Relaxed structures from a DFT study of interstitial H near the interface of pseudomorphic Si0.75Ge0.25 on Si(001)

They can include metastable forms and reference structures, such as a clean host or a free molecule. Learned potentials proposed many of the starting structures, and made any amorphous part.

A periodic cell (Ge60HSi420, charge +1), relaxed in HSE06:
481
Lattice="12.174 12.174 0 -12.174 12.174 0 0 0 32.9198" pbc="T T T"
Si -0.61 1.855 0.691
Ge -1.83 5.475 0.714
Si 1.83 6.684 0.707
Si -6.705 7.927 0.705
Si 5.468 7.927 0.705
Ge -3.054 9.136 0.713
Ge 9.12 9.135 0.713
Ge 0.63 10.307 0.689
Si -7.904 11.565 0.714
Si 4.27 11.565 0.714
Si -4.259 12.773 0.685
Si 7.915 12.773 0.685
Si -0.61 14.029 0.691
Si -9.136 15.205 0.71
Si 3.037 15.205 0.709
Si -5.495 16.462 0.687
Si 6.679 16.462 0.688
Ge -1.831 17.648 0.713
Si 1.83 18.857 0.707
Ge 0.63 22.482 0.689
Ge 0.013 0.026 2.086
Si -1.205 3.633 2.104
Si 2.405 4.849 2.058
Si -6.068 6.111 2.052
Si 6.106 6.11 2.051
Si -2.422 7.31 2.119
Si 1.231 8.478 2.107
Si -7.317 9.739 2.086
Si 4.856 9.739 2.085
Si -3.704 10.98 2.086
Si 8.47 10.98 2.086
Ge 0.013 12.2 2.086
Si -8.514 13.389 2.079
Si 3.659 13.389 2.078
Ge -4.864 14.618 2.08
Ge 7.31 14.618 2.08
Si -1.205 15.807 2.103
Si 2.405 17.023 2.058
Si -2.423 19.484 2.119
Si 1.231 20.652 2.107
Ge 4.248 5.497 3.436
Si -4.263 6.712 3.434
Ge 4.248 17.671 3.435
Si -4.263 18.885 3.434
Si -3.01 3.03 3.476
Si 0.603 4.277 3.458
Si -0.592 7.894 3.475
Si -9.134 9.137 3.464
Si 3.04 9.137 3.464
Si -5.505 10.354 3.459
Si 6.669 10.355 3.459
Ge -1.869 11.57 3.496
Ge 10.305 11.57 3.496
Si -10.309 12.785 3.466
Si 1.865 12.785 3.466
Si -6.705 13.97 3.46
Si 5.468 13.971 3.459
Si -3.01 15.204 3.476
Si 0.602 16.45 3.457
Si -0.592 20.068 3.475
Si 3.61 7.321 4.838
Si -4.879 8.517 4.786
Si 7.295 8.518 4.785
Si -1.199 9.709 4.826
Si -9.706 10.976 4.821
Si 2.468 10.976 4.822
Si -6.085 12.178 4.837
Si 6.088 12.178 4.837
Si 3.609 19.494 4.838
Si -1.2 21.883 4.825
Ge 1.209 2.436 4.868
Ge -3.641 4.881 4.851
Si 0.005 6.079 4.855
Si -2.455 13.42 4.894
Si 9.719 13.42 4.894
Ge 1.207 14.61 4.867
Ge -7.305 15.8 4.875
Ge 4.868 15.801 4.875
Ge -3.641 17.053 4.852
Si 0.004 18.251 4.854
Si -1.791 5.466 6.25
Si 1.822 6.684 6.222
Ge -6.695 7.884 6.202
Ge 5.48 7.885 6.2
Ge -3.039 9.079 6.2
Ge 0.62 10.37 6.222
Si -7.913 11.619 6.198
Si 4.261 11.619 6.198
Si -4.288 12.817 6.222
Si 7.885 12.818 6.221
Si 1.822 18.856 6.222
Ge -3.039 21.253 6.199
Ge 0.62 22.544 6.22
Si -0.642 1.828 6.271
Si 3.03 3.051 6.285
Si -0.641 14.001 6.271
Si 3.027 15.225 6.283
Si -5.466 16.427 6.263
Si 6.707 16.428 6.261
Si -1.79 17.638 6.251
Si -0.001 0.031 7.641
Si -1.217 3.654 7.636
Si 2.429 4.881 7.621
Si -2.453 7.247 7.617
Si 1.208 8.499 7.58
Ge -7.291 9.788 7.596
Ge 4.881 9.788 7.596
Ge -3.633 10.977 7.611
Ge 8.539 10.977 7.609
Si -0.001 12.204 7.643
Si -8.517 13.401 7.618
Si 3.652 13.402 7.615
Si -4.87 14.614 7.62
Si 7.301 14.616 7.617
Si -1.217 15.825 7.639
Si 2.427 17.053 7.621
Si -6.094 18.228 7.621
Si 6.079 18.226 7.623
Si -2.453 19.42 7.617
Si 1.208 20.673 7.578
Si 0.613 4.272 8.996
Si 4.262 5.449 8.983
Si -4.272 6.648 8.972
Ge -0.62 7.918 9.001
Ge 3.005 9.146 8.998
Si -5.462 10.356 8.999
Si 6.711 10.357 8.999
Si -1.798 11.577 9.024
Si 10.375 11.578 9.02
Si -10.341 12.809 8.986
Si 1.833 12.807 8.989
Si -6.697 14.031 8.979
Si 5.471 14.035 8.973
Si -3.049 15.204 8.996
Si 9.123 15.208 8.991
Si 0.613 16.441 8.999
Si 4.26 17.618 8.985
Si -4.271 18.821 8.972
Ge -0.62 20.09 8.999
Ge 3.004 21.319 8.996
Si 1.256 2.46 10.35
Si -3.691 4.845 10.351
Si 0.027 6.078 10.382
Ge 3.659 7.27 10.406
Ge -4.859 8.504 10.375
Ge 7.314 8.502 10.374
Si -1.223 9.764 10.411
Si -9.799 10.99 10.367
Si 2.373 10.989 10.372
Ge -6.054 12.202 10.376
Ge 6.107 12.206 10.366
Si -2.443 13.387 10.367
Si 9.727 13.39 10.359
Si 1.254 14.63 10.357
Si -7.303 15.827 10.374
Si 4.863 15.821 10.38
Si -3.69 17.017 10.353
Si 0.026 18.251 10.381
Ge 3.659 19.444 10.404
Si -1.224 21.938 10.406
Ge -0.586 1.808 11.732
Si 3.047 3.072 11.745
Ge -1.857 5.513 11.731
Ge -0.582 13.97 11.744
Si 6.684 16.434 11.749
Ge -1.855 17.684 11.733
Si 1.808 6.677 11.791
Si -6.676 7.872 11.793
Si 5.499 7.873 11.795
Si -3.038 9.163 11.779
Si 9.136 9.163 11.775
Si 0.606 10.343 11.768
Ge -7.955 11.58 11.759
Ge 4.217 11.58 11.761
Si -4.221 12.804 11.789
Si 7.94 12.814 11.771
Si 3.044 15.23 11.758
Si -5.487 16.432 11.753
Si 1.81 18.844 11.788
Si 0.605 22.521 11.76
Si 2.45 4.871 13.147
Si -2.479 7.341 13.139
Si 1.238 8.527 13.122
Si 8.504 10.98 13.128
Si -8.551 13.436 13.124
Si 3.606 13.417 13.147
Si -4.85 14.63 13.125
Si 7.317 14.633 13.121
Si 2.447 17.04 13.149
Si -2.482 19.513 13.139
Si 1.239 20.701 13.11
Si 0.007 24.317 13.145
Ge -1.22 3.664 13.173
Ge -7.291 9.713 13.183
Ge 4.876 9.712 13.183
Si -3.645 10.973 13.154
Si 0.009 12.133 13.162
Ge -1.22 15.833 13.176
Si -6.079 18.237 13.158
Si 6.095 18.237 13.157
Si 0.646 4.27 14.518
Si 4.263 5.481 14.527
Si -4.27 6.706 14.526
Ge -0.621 7.951 14.509
Si -1.821 11.556 14.519
Si 10.322 11.592 14.475
Si 1.826 12.744 14.518
Si -10.345 12.789 14.48
Ge -6.697 14.009 14.526
Ge 5.474 14.005 14.523
Si -3.083 15.248 14.54
Si 9.085 15.26 14.532
Si 0.649 16.429 14.522
Si 4.264 17.65 14.525
Si -4.27 18.877 14.529
Ge -0.611 20.117 14.5
Si 3.013 21.27 14.544
Si 3.016 9.105 14.553
Si -5.441 10.36 14.553
Si 6.728 10.361 14.551
Si -9.694 10.987 15.838
Ge 1.233 2.434 15.916
Si -3.665 4.896 15.909
Ge 0.019 6.08 15.93
Si 3.657 7.295 15.907
Si -4.856 8.526 15.903
Si 7.309 8.523 15.902
Si -1.229 9.775 15.926
Si 2.429 10.94 15.903
Si -6.087 12.154 15.923
Si 6.08 12.153 15.923
Ge -2.458 13.395 15.911
Ge 9.703 13.408 15.906
Ge 1.228 14.587 15.921
Si -7.301 15.86 15.921
Si 4.874 15.854 15.924
Si -3.667 17.062 15.907
Ge 0.006 18.241 15.932
Si 3.671 19.47 15.909
Si -1.302 21.96 15.856
Si 0.501 22.847 17.045
Si -0.633 1.873 17.302
Si -1.853 5.481 17.293
Si 1.865 6.704 17.31
Si -6.679 7.912 17.268
Si 5.483 7.915 17.267
Si -3.044 9.135 17.281
Si 9.118 9.136 17.288
Si 0.606 10.357 17.279
Si 4.253 11.542 17.272
Si -7.918 11.565 17.281
Si -4.296 12.771 17.309
Si 7.871 12.773 17.305
Si -0.619 13.998 17.318
Si -9.096 15.236 17.301
Si 3.088 15.193 17.299
Si -5.478 16.448 17.282
Si 6.698 16.448 17.28
Si -1.855 17.627 17.299
Si 1.896 18.78 17.29
H 0.891 21.545 17.873
Si -6.081 6.093 18.647
Si 6.087 6.095 18.643
Si -2.436 7.314 18.647
Si 1.222 8.532 18.645
Si -7.294 9.733 18.63
Si 4.866 9.728 18.641
Si -8.507 13.398 18.644
Si 3.667 13.364 18.65
Si -4.877 14.616 18.646
Si 7.295 14.617 18.648
Si -2.441 19.47 18.636
Si -0.027 0.074 18.688
Si -1.235 3.679 18.668
Si 2.445 4.873 18.665
Si -3.659 10.95 18.654
Si 8.502 10.953 18.654
Si -0.001 12.169 18.657
Si -1.228 15.819 18.667
Si 2.465 16.983 18.683
Si 1.328 20.393 18.88
Si 0.61 4.267 20.014
Si 4.27 5.483 20.018
Si -4.258 6.699 20.011
Si -0.604 7.913 20.005
Si 3.044 9.133 20.011
Si -5.481 10.344 20.014
Si 6.683 10.34 20.015
Si -1.83 11.559 20.013
Si 10.327 11.555 20.015
Si -10.329 12.793 20.012
Si 1.83 12.778 20.01
Si -6.691 14.002 20.017
Si 5.481 13.994 20.015
Si -3.054 15.21 20.019
Si 9.12 15.214 20.017
Si 0.606 16.419 20.02
Si 4.282 17.644 20.023
Si -4.265 18.874 20.011
Si -9.062 9.137 20.07
Si -0.657 20.042 20.067
Si 1.216 2.439 21.374
Si -3.655 4.87 21.374
Si 0.002 6.091 21.373
Si 3.652 7.307 21.373
Si -4.87 8.519 21.376
Si 7.3 8.52 21.376
Si -1.217 9.735 21.371
Si -9.743 10.968 21.387
Si 2.438 10.956 21.374
Si -6.085 12.173 21.372
Si 6.089 12.17 21.375
Si -2.439 13.384 21.374
Si 9.735 13.388 21.377
Si 1.218 14.596 21.378
Si -7.303 15.827 21.375
Si 4.877 15.817 21.383
Si -3.658 17.042 21.371
Si -0.001 18.223 21.409
Si 3.675 19.453 21.407
Si -1.216 21.917 21.385
Si -0.61 1.824 22.732
Si 3.043 3.047 22.734
Si -1.825 5.478 22.73
Si 1.827 6.698 22.734
Si 5.476 7.912 22.736
Si -3.042 9.128 22.734
Si 9.126 9.127 22.738
Si 0.609 10.346 22.731
Si -7.908 11.57 22.738
Si 4.261 11.566 22.735
Si -4.261 12.776 22.736
Si 7.912 12.775 22.738
Si -0.612 13.992 22.735
Si 3.043 15.216 22.735
Si -5.479 16.434 22.736
Si 6.701 16.43 22.74
Si 1.828 18.865 22.749
Si 0.609 22.521 22.744
Si -6.678 7.907 22.755
Si -1.84 17.634 22.751
Si -0.003 0.003 24.098
Si -1.218 3.652 24.092
Si 2.433 4.872 24.093
Si 6.085 6.086 24.095
Si -2.434 7.301 24.093
Si 1.217 8.523 24.094
Si -7.304 9.739 24.097
Si 4.87 9.74 24.093
Si -3.651 10.953 24.096
Si 8.523 10.954 24.1
Si -0.001 12.169 24.095
Si -8.523 13.395 24.095
Si 3.652 13.391 24.095
Si -4.869 14.605 24.093
Si 7.308 14.603 24.097
Si -1.22 15.811 24.104
Si 2.436 17.036 24.102
Si 6.095 18.25 24.107
Si -2.435 19.474 24.097
Si 1.218 20.694 24.102
Si -3.041 3.039 25.455
Si 0.608 4.262 25.453
Si 4.259 5.477 25.452
Si -4.253 6.69 25.46
Si -0.609 7.912 25.453
Si -9.129 9.132 25.456
Si 3.043 9.132 25.451
Si -5.477 10.346 25.456
Si 6.694 10.345 25.456
Si -1.826 11.563 25.457
Si 10.348 11.564 25.459
Si -10.348 12.785 25.455
Si 1.824 12.783 25.453
Si -6.696 13.999 25.452
Si 5.478 13.997 25.453
Si -3.048 15.208 25.46
Si 0.607 16.432 25.458
Si 4.263 17.648 25.458
Si -4.262 18.866 25.455
Si -0.611 20.085 25.458
Si 1.217 2.438 26.814
Si -3.651 4.862 26.817
Si -0.002 6.087 26.814
Si 3.651 7.305 26.808
Si -4.867 8.518 26.813
Si 7.305 8.519 26.813
Si -1.217 9.737 26.814
Si -9.739 10.959 26.813
Si 2.435 10.958 26.811
Si -6.089 12.173 26.813
Si 6.085 12.172 26.814
Si -2.436 13.387 26.821
Si 9.74 13.391 26.819
Si 1.218 14.608 26.816
Si -7.305 15.825 26.81
Si 4.871 15.821 26.814
Si -3.655 17.038 26.814
Si -0.002 18.259 26.817
Si 3.652 19.477 26.811
Si -1.217 21.912 26.817
Si -0.606 1.829 28.177
Si 3.045 3.045 28.172
Si -1.827 5.472 28.175
Si 1.827 6.698 28.17
Si -6.695 7.909 28.168
Si 5.477 7.909 28.166
Si -3.044 9.131 28.174
Si 9.129 9.131 28.175
Si 0.611 10.348 28.17
Si -7.915 11.567 28.175
Si 4.258 11.566 28.174
Si -4.266 12.78 28.175
Si 7.909 12.781 28.173
Si -0.608 14.002 28.177
Si 3.046 15.217 28.174
Si -5.483 16.431 28.173
Si 6.694 16.429 28.175
Si -1.83 17.647 28.173
Si 1.827 18.871 28.172
Si 0.611 22.522 28.172
Si -1.217 3.652 29.542
Si 2.437 4.873 29.529
Si 6.077 6.083 29.529
Si -2.441 7.299 29.527
Si 1.221 8.524 29.53
Si -7.301 9.734 29.524
Si 4.872 9.734 29.523
Si -3.654 10.958 29.535
Si 8.52 10.959 29.534
Si -12.168 12.175 29.531
Si 0.005 12.174 29.53
Si -8.522 13.395 29.535
Si 3.653 13.393 29.536
Si -4.876 14.605 29.535
Si 7.299 14.604 29.536
Si -1.218 15.826 29.54
Si 2.437 17.046 29.53
Si 6.079 18.256 29.53
Si -2.441 19.474 29.527
Si 1.222 20.698 29.531
Si 0.617 4.264 30.893
Si 4.255 5.48 30.899
Si -4.272 6.696 30.884
Si -0.61 7.908 30.877
Si -9.119 9.125 30.89
Si 3.054 9.125 30.889
Si -5.484 10.349 30.889
Si 6.69 10.349 30.889
Si -1.823 11.573 30.886
Si 10.352 11.573 30.886
Si -10.345 12.783 30.895
Si 1.828 12.782 30.895
Si -6.7 14.001 30.903
Si 5.474 14 30.903
Si -3.051 15.213 30.893
Si 9.125 15.212 30.894
Si 0.616 16.438 30.892
Si 4.256 17.653 30.899
Si -4.273 18.87 30.883
Si -0.611 20.081 30.878
Si -3.68 4.866 32.237
Si 0.02 6.098 32.244
Si -4.9 8.514 32.241
Si 7.273 8.515 32.241
Si -1.221 9.735 32.218
Si -9.698 10.96 32.239
Si 2.475 10.96 32.239
Si -3.681 17.04 32.236
Si 0.02 18.271 32.244
Si -1.221 21.909 32.219
Si 1.221 2.437 32.254
Si 3.649 7.304 32.266
Si -6.088 12.171 32.258
Si 6.086 12.17 32.258
Si -2.431 13.392 32.258
Si 9.743 13.392 32.259
Si 1.22 14.611 32.254
Si -7.319 15.828 32.263
Si 4.856 15.827 32.263
Si 3.65 19.478 32.266

A periodic cell (Ge60HSi420, net moment 1 μB), relaxed in HSE06:
481
Lattice="12.174 12.174 0 -12.174 12.174 0 0 0 32.9198" pbc="T T T"
Si -0.61 1.855 0.691
Ge -1.83 5.474 0.713
Si 1.83 6.683 0.707
Si -6.706 7.926 0.705
Si 5.469 7.927 0.704
Ge -3.054 9.135 0.712
Ge 9.12 9.136 0.712
Ge 0.63 10.307 0.689
Si -7.904 11.565 0.714
Si 4.27 11.565 0.714
Si -4.26 12.773 0.685
Si 7.915 12.773 0.685
Si -0.611 14.029 0.69
Si -9.136 15.205 0.711
Si 3.037 15.205 0.709
Si -5.495 16.462 0.687
Si 6.679 16.462 0.687
Ge -1.831 17.649 0.712
Si 1.829 18.857 0.707
Ge 0.63 22.481 0.689
Ge 0.013 0.026 2.086
Si -1.204 3.633 2.104
Si 2.406 4.849 2.058
Si -6.068 6.11 2.052
Si 6.106 6.111 2.051
Si -2.422 7.31 2.119
Si 1.231 8.478 2.107
Si -7.318 9.739 2.086
Si 4.857 9.739 2.085
Si -3.704 10.98 2.086
Si 8.47 10.981 2.085
Ge 0.013 12.2 2.086
Si -8.514 13.389 2.079
Si 3.659 13.39 2.078
Ge -4.864 14.618 2.081
Ge 7.31 14.618 2.08
Si -1.206 15.807 2.103
Si 2.405 17.024 2.057
Si -2.422 19.484 2.118
Si 1.231 20.652 2.107
Ge 4.248 5.498 3.436
Si -4.264 6.713 3.434
Ge 4.247 17.673 3.435
Si -4.263 18.886 3.434
Si -3.011 3.031 3.476
Si 0.602 4.277 3.459
Si -0.592 7.895 3.475
Si -9.135 9.138 3.465
Si 3.039 9.138 3.464
Si -5.506 10.355 3.46
Si 6.669 10.356 3.458
Ge -1.87 11.571 3.497
Ge 10.304 11.571 3.497
Si -10.309 12.786 3.467
Si 1.864 12.787 3.466
Si -6.705 13.971 3.461
Si 5.468 13.972 3.459
Si -3.01 15.205 3.476
Si 0.601 16.452 3.457
Si -0.593 20.069 3.475
Si 3.61 7.322 4.838
Si -4.88 8.519 4.787
Si 7.296 8.52 4.784
Si -1.2 9.71 4.827
Si -9.706 10.977 4.823
Si 2.467 10.977 4.822
Si -6.086 12.179 4.838
Si 6.087 12.18 4.837
Si 3.609 19.496 4.839
Si -1.2 21.884 4.827
Ge 1.209 2.437 4.869
Ge -3.642 4.882 4.851
Si 0.004 6.08 4.855
Si -2.455 13.421 4.895
Si 9.718 13.422 4.894
Ge 1.206 14.612 4.867
Ge -7.305 15.802 4.876
Ge 4.866 15.802 4.875
Ge -3.641 17.055 4.852
Si 0.004 18.253 4.855
Si -1.792 5.469 6.25
Si 1.821 6.687 6.222
Ge -6.696 7.887 6.204
Ge 5.48 7.889 6.199
Ge -3.04 9.082 6.201
Ge 0.619 10.373 6.222
Si -7.913 11.621 6.2
Si 4.26 11.622 6.198
Si -4.289 12.819 6.223
Si 7.884 12.82 6.222
Si 1.82 18.859 6.223
Ge -3.04 21.255 6.201
Ge 0.619 22.547 6.222
Si -0.643 1.83 6.271
Si 3.029 3.053 6.286
Si -0.643 14.003 6.272
Si 3.025 15.229 6.282
Si -5.466 16.429 6.263
Si 6.705 16.431 6.261
Si -1.79 17.641 6.252
Si -0.002 0.034 7.643
Si -1.219 3.657 7.636
Si 2.428 4.884 7.621
Si -2.454 7.25 7.619
Si 1.207 8.502 7.581
Ge -7.293 9.79 7.598
Ge 4.88 9.791 7.596
Ge -3.635 10.979 7.613
Ge 8.538 10.98 7.611
Si -0.002 12.207 7.644
Si -8.518 13.404 7.619
Si 3.649 13.405 7.614
Si -4.871 14.617 7.62
Si 7.299 14.619 7.617
Si -1.217 15.828 7.641
Si 2.426 17.056 7.623
Si -6.092 18.233 7.619
Si 6.077 18.229 7.625
Si -2.453 19.423 7.618
Si 1.207 20.675 7.58
Si 0.611 4.275 8.996
Si 4.264 5.456 8.98
Si -4.274 6.651 8.974
Ge -0.622 7.92 9.002
Ge 3.004 9.15 8.999
Si -5.464 10.36 9.002
Si 6.709 10.361 8.999
Si -1.799 11.58 9.026
Si 10.374 11.581 9.023
Si -10.342 12.812 8.988
Si 1.831 12.811 8.99
Si -6.698 14.035 8.979
Si 5.466 14.04 8.971
Si -3.05 15.208 8.998
Si 9.121 15.212 8.992
Si 0.612 16.445 9.002
Si 4.258 17.623 8.988
Si -4.271 18.824 8.973
Ge -0.621 20.094 9.003
Ge 3.003 21.323 9
Si 1.253 2.464 10.351
Si -3.693 4.848 10.353
Si 0.025 6.081 10.384
Ge 3.659 7.274 10.407
Ge -4.862 8.507 10.378
Ge 7.314 8.506 10.375
Si -1.224 9.767 10.413
Si -9.801 10.994 10.371
Si 2.371 10.993 10.373
Ge -6.057 12.206 10.378
Ge 6.102 12.212 10.362
Si -2.444 13.391 10.37
Si 9.726 13.395 10.36
Si 1.253 14.633 10.359
Si -7.302 15.835 10.37
Si 4.861 15.825 10.381
Si -3.689 17.021 10.355
Si 0.025 18.254 10.385
Ge 3.656 19.447 10.408
Si -1.224 21.943 10.41
Ge -0.587 1.807 11.735
Si 3.049 3.082 11.737
Ge -1.858 5.515 11.733
Ge -0.584 13.975 11.748
Ge -1.855 17.689 11.737
Si 1.807 6.681 11.791
Si -6.68 7.878 11.798
Si 5.499 7.876 11.796
Si -3.04 9.167 11.781
Si 9.134 9.169 11.777
Si 0.604 10.347 11.769
Ge -7.957 11.587 11.761
Ge 4.216 11.583 11.762
Si -4.223 12.807 11.791
Si 7.933 12.821 11.765
Si 3.042 15.235 11.761
Si -5.487 16.436 11.754
Si 6.681 16.438 11.751
Si 1.807 18.849 11.795
Si 0.604 22.525 11.765
Si 2.449 4.875 13.146
Si -2.482 7.344 13.142
Si 1.237 8.531 13.123
Si 8.499 10.992 13.121
Si -8.555 13.45 13.118
Si 3.606 13.42 13.149
Si -4.852 14.634 13.128
Si 7.316 14.637 13.121
Si -2.479 19.52 13.142
Si 1.237 20.705 13.119
Ge -1.22 3.666 13.175
Ge -7.3 9.718 13.187
Ge 4.877 9.715 13.184
Si -3.648 10.976 13.157
Si 0.008 12.136 13.165
Ge -1.218 15.838 13.181
Si 2.446 17.043 13.154
Si -6.077 18.24 13.16
Si 6.09 18.241 13.161
Si 0.005 24.32 13.152
Si 0.648 4.272 14.519
Si 4.264 5.482 14.527
Si -4.274 6.71 14.528
Ge -0.623 7.955 14.51
Si 6.731 10.363 14.549
Si -1.824 11.559 14.52
Si 10.315 11.59 14.472
Si 1.826 12.746 14.52
Si -10.339 12.793 14.477
Ge -6.7 14.011 14.525
Ge 5.474 14.007 14.525
Si -3.083 15.251 14.542
Si 9.083 15.261 14.534
Si 0.649 16.434 14.53
Si 4.261 17.654 14.533
Si -4.267 18.88 14.53
Ge -0.615 20.126 14.511
Si 3.016 9.106 14.554
Si -5.447 10.363 14.555
Si 3.009 21.279 14.555
Si -9.71 11.002 15.835
Ge 1.23 2.433 15.915
Si -3.668 4.899 15.908
Ge 0.017 6.083 15.929
Si 3.659 7.296 15.908
Si -4.863 8.529 15.906
Si 7.315 8.527 15.904
Si -1.232 9.778 15.927
Si 2.43 10.941 15.904
Si -6.095 12.156 15.925
Si 6.082 12.153 15.923
Ge -2.46 13.397 15.914
Ge 9.708 13.409 15.905
Ge 1.231 14.587 15.924
Si -7.302 15.861 15.922
Si 4.872 15.854 15.926
Si -3.663 17.066 15.911
Ge 0.015 18.25 15.938
Si 3.66 19.473 15.915
Si -1.297 21.979 15.855
Si 0.49 22.879 17.019
Si -0.636 1.885 17.306
Si -1.859 5.494 17.292
Si 1.865 6.704 17.309
Si -6.688 7.915 17.271
Si 5.487 7.913 17.265
Si -3.049 9.141 17.281
Si 9.129 9.136 17.284
Si 0.606 10.358 17.279
Si 4.257 11.536 17.273
Si -7.928 11.559 17.277
Si -4.3 12.772 17.308
Si 7.875 12.773 17.303
Si -0.618 13.999 17.319
Si -9.098 15.235 17.299
Si 3.092 15.183 17.306
Si -5.476 16.449 17.281
Si 6.697 16.45 17.281
Si -1.85 17.633 17.301
Si 1.898 18.78 17.31
H 0.911 21.601 17.941
Si -6.085 6.093 18.648
Si 6.091 6.094 18.644
Si -2.441 7.322 18.647
Si 1.223 8.532 18.645
Si -7.308 9.732 18.637
Si 4.871 9.724 18.641
Si -8.513 13.393 18.642
Si -4.878 14.617 18.647
Si 7.296 14.616 18.646
Si -2.431 19.476 18.642
Si -0.03 0.085 18.661
Si -1.24 3.694 18.661
Si 2.445 4.872 18.663
Si -3.664 10.953 18.656
Si 8.51 10.951 18.651
Si -0.001 12.169 18.659
Si 3.672 13.354 18.651
Si -1.226 15.821 18.669
Si 2.466 16.98 18.677
Si 1.34 20.361 18.909
Si 0.608 4.268 20.01
Si 4.272 5.481 20.016
Si -4.261 6.7 20.011
Si -0.605 7.913 20.004
Si 3.047 9.131 20.01
Si -5.487 10.339 20.013
Si 6.691 10.337 20.012
Si -1.831 11.558 20.012
Si 10.341 11.554 20.006
Si -10.339 12.784 20.003
Si 1.832 12.775 20.011
Si -6.695 13.998 20.013
Si 5.484 13.991 20.015
Si -3.053 15.21 20.018
Si 9.122 15.216 20.014
Si 0.609 16.422 20.021
Si 4.277 17.643 20.024
Si -4.257 18.871 20.009
Si -9.063 9.11 20.081
Si -0.64 20.026 20.073
Si 1.217 2.434 21.366
Si -3.655 4.869 21.372
Si 0.002 6.09 21.371
Si 3.654 7.305 21.372
Si -4.872 8.516 21.379
Si 7.306 8.517 21.374
Si -1.217 9.734 21.371
Si -9.741 10.958 21.374
Si 2.44 10.953 21.373
Si -6.088 12.169 21.37
Si 6.093 12.166 21.373
Si -2.439 13.383 21.374
Si 9.738 13.384 21.368
Si 1.218 14.596 21.376
Si -7.304 15.824 21.373
Si 4.878 15.816 21.38
Si -3.655 17.04 21.373
Si -0.007 18.218 21.414
Si 3.686 19.452 21.415
Si -1.212 21.909 21.372
Si -0.608 1.821 22.726
Si 3.041 3.042 22.729
Si -1.825 5.475 22.729
Si 1.828 6.696 22.732
Si 5.48 7.91 22.733
Si -3.042 9.125 22.733
Si 0.611 10.343 22.731
Si -7.912 11.563 22.733
Si 4.264 11.564 22.733
Si -4.262 12.773 22.734
Si 7.918 12.772 22.734
Si -0.611 13.989 22.735
Si 3.044 15.214 22.733
Si -5.478 16.43 22.734
Si 6.703 16.426 22.74
Si 1.83 18.861 22.744
Si -3.04 21.297 22.732
Si 0.611 22.516 22.734
Si -6.67 7.894 22.767
Si -1.837 17.62 22.759
Si -1.216 3.648 24.088
Si 2.434 4.867 24.09
Si -6.07 6.069 24.116
Si -2.433 7.298 24.092
Si 1.219 8.519 24.093
Si -7.302 9.734 24.095
Si 4.872 9.737 24.091
Si -3.651 10.95 24.095
Si 8.527 10.948 24.095
Si 0 12.166 24.094
Si -8.523 13.39 24.09
Si 3.654 13.389 24.092
Si -4.869 14.601 24.092
Si 7.311 14.598 24.094
Si -1.223 15.801 24.112
Si 2.437 17.036 24.101
Si -6.087 18.257 24.092
Si -2.433 19.468 24.094
Si 1.219 20.69 24.096
Si 0 24.345 24.09
Si 4.26 5.474 25.449
Si 3.045 9.13 25.45
Si -6.697 13.995 25.45
Si 0.609 4.258 25.45
Si -4.247 6.684 25.465
Si -0.608 7.909 25.452
Si -9.129 9.128 25.453
Si -5.478 10.343 25.455
Si 6.698 10.342 25.452
Si -1.826 11.56 25.456
Si 10.351 11.561 25.455
Si -10.348 12.781 25.45
Si 1.826 12.781 25.451
Si 5.481 13.994 25.451
Si -3.049 15.199 25.464
Si 9.136 15.21 25.453
Si 0.608 16.428 25.458
Si 4.264 17.644 25.458
Si -4.26 18.863 25.453
Si -0.609 20.081 25.454
Si 1.218 2.434 26.811
Si -3.645 4.856 26.82
Si 0 6.083 26.813
Si 3.652 7.302 26.806
Si -4.866 8.515 26.812
Si 7.307 8.516 26.811
Si -1.217 9.734 26.814
Si -9.738 10.956 26.809
Si 2.437 10.956 26.81
Si -6.089 12.17 26.812
Si 6.087 12.169 26.811
Si -2.437 13.38 26.824
Si 9.743 13.387 26.816
Si 1.219 14.604 26.816
Si -7.304 15.822 26.808
Si 4.872 15.818 26.814
Si -3.655 17.034 26.813
Si -0.001 18.256 26.815
Si 3.653 19.474 26.809
Si -1.215 21.909 26.813
Si -0.605 1.826 28.175
Si -1.823 5.468 28.177
Si 1.828 6.695 28.168
Si -6.694 7.906 28.166
Si 5.479 7.907 28.165
Si -3.043 9.128 28.174
Si 9.131 9.129 28.172
Si 0.612 10.346 28.169
Si -7.915 11.564 28.173
Si 4.26 11.564 28.172
Si -4.267 12.775 28.177
Si 7.911 12.779 28.171
Si -0.607 13.999 28.177
Si -9.128 15.216 28.17
Si 3.047 15.214 28.174
Si -5.482 16.428 28.172
Si 6.695 16.426 28.175
Si -1.829 17.644 28.171
Si 1.828 18.869 28.17
Si 0.612 22.52 28.169
Si -1.213 3.648 29.542
Si 2.438 4.871 29.527
Si 6.078 6.081 29.528
Si -2.439 7.297 29.527
Si 1.222 8.522 29.529
Si -7.301 9.732 29.523
Si 4.873 9.732 29.522
Si -3.654 10.954 29.536
Si 8.522 10.957 29.532
Si -12.167 12.172 29.529
Si 0.006 12.171 29.53
Si -8.521 13.393 29.533
Si 3.654 13.391 29.536
Si -4.876 14.602 29.535
Si 7.3 14.601 29.536
Si -1.218 15.824 29.539
Si 2.438 17.044 29.529
Si 6.08 18.254 29.529
Si -2.44 19.472 29.525
Si 1.222 20.696 29.529
Si 0.619 4.262 30.893
Si 4.256 5.478 30.898
Si -4.271 6.694 30.883
Si -0.609 7.906 30.877
Si -9.119 9.123 30.888
Si 3.055 9.123 30.888
Si -5.485 10.346 30.89
Si 6.691 10.348 30.887
Si -1.823 11.571 30.886
Si 10.352 11.572 30.885
Si -10.345 12.782 30.894
Si 1.829 12.781 30.894
Si -6.7 13.999 30.902
Si 5.475 13.999 30.903
Si -3.05 15.211 30.892
Si 9.126 15.211 30.893
Si 0.617 16.437 30.891
Si 4.256 17.652 30.898
Si -4.272 18.869 30.882
Si -0.61 20.08 30.876
Si -3.679 4.864 32.236
Si 0.021 6.096 32.244
Si -4.901 8.512 32.241
Si 7.274 8.514 32.24
Si -1.221 9.733 32.218
Si -9.698 10.959 32.238
Si 2.476 10.959 32.239
Si -3.68 17.039 32.235
Si 0.02 18.271 32.243
Si -1.22 21.908 32.217
Si 1.222 2.436 32.255
Si 3.65 7.303 32.265
Si -6.088 12.169 32.257
Si 6.087 12.169 32.258
Si -2.431 13.391 32.258
Si 9.744 13.391 32.258
Si 1.22 14.61 32.253
Si -7.318 15.826 32.263
Si 4.856 15.826 32.263
Si 3.65 19.477 32.265
